Relaxed surfaces of HgSe (Pmma)

Miller indices refer to the conventional cell with roughly a = 21.6 Å, b = 4.3 Å, c = 6.1 Å. A slab's termination, or an adsorbate's site, needn't be the most stable one. Unless it was free, the lattice is the bulk crystal's, which may come from another functional.

A (211) slab (40 Hg and 40 Se atoms), relaxed in r2SCAN+rVV10 with the first 29 atoms held:
80
Lattice="7.6758 0 0 -2.8977 22.8319 0 0 0 27.3336" pbc="T T F"
Se -0.552 13.17 11.26
Se 0.199 3.983 11.496
Hg 1.392 1.651 11.576
Se 3.207 15.27 11.892
Hg 2.038 17.826 11.902
Se 3.981 6.011 12.121
Hg 5.42 3.497 12.315
Hg -0.351 7.931 12.4
Se -0.574 17.274 12.588
Se -1.306 19.539 12.813
Hg 1.369 6.05 13.001
Hg 3.273 10.483 13.085
Se 4.712 7.97 13.28
Hg 3.758 18.987 13.499
Se 2.588 21.543 13.509
Hg -0.375 12.33 13.825
Se 0.818 9.997 13.904
Se 1.569 0.811 14.141
Hg 3.273 14.256 14.321
Hg 0.133 21.45 14.457
Se 4.735 12.064 14.637
Se 5.486 2.877 14.874
Hg 6.679 0.544 14.953
Se 0.818 14.164 15.269
Hg -0.351 16.72 15.279
Se 1.592 4.904 15.498
Hg 3.031 2.391 15.693
Hg 4.935 6.824 15.777
Se 4.712 16.167 15.965
Se 5.936 12.754 7.062
Se 6.284 3.537 7.333
Se 2.083 13.499 7.693
Se 2.475 5.116 7.777
Hg -0.054 14.755 7.924
Hg 4.185 14.817 7.856
Hg 7.151 1.654 8.602
Se 6.321 7.326 8.6
Se -1.765 16.549 8.564
Hg 4.016 3.376 8.74
Hg 0.202 5.133 9.075
Se 1.662 18.377 9.115
Se 1.116 20.712 9.102
Hg 3.802 6.97 9.317
Hg 5.461 11.786 9.323
Hg 4.146 18.927 9.52
Hg 1.837 8.668 9.764
Se -0.781 9.198 9.969
Hg -1.233 20.063 9.958
Se -2.746 22.627 10.075
Se 3.293 11.048 10.55
Hg 1.998 13.349 10.458
Se 3.979 1.802 10.808
Hg 5.684 15.354 11.023
Hg 2.382 22.201 11.005
Se 4.016 18.434 16.126
Hg 1.251 9.407 16.384
Hg 6.68 4.988 16.507
Se 2.348 6.799 16.741
Hg 1.486 17.769 16.825
Se 0.138 20.384 16.94
Se 6.149 9.117 16.975
Hg 4.728 11.394 17.362
Se 3.69 22.175 17.439
Hg 0.86 12.967 17.598
Hg 0.469 22.676 17.845
Hg -2.298 20.203 18.088
Hg 7.232 1.605 18.257
Se 2.89 2.191 18.343
Se 2.297 10.858 18.256
Hg 4.573 14.818 18.284
Se -1.46 12.981 18.891
Se -0.447 3.952 19.025
Hg -0.534 8.053 18.975
Hg 4.717 4.638 19.26
Se 2.249 14.777 19.47
Se 1.975 17.128 19.509
Hg 2.46 5.901 19.733
Hg -0.453 17.606 19.718
Se 5.003 18.531 20.001
Se 0.523 7.014 20.903
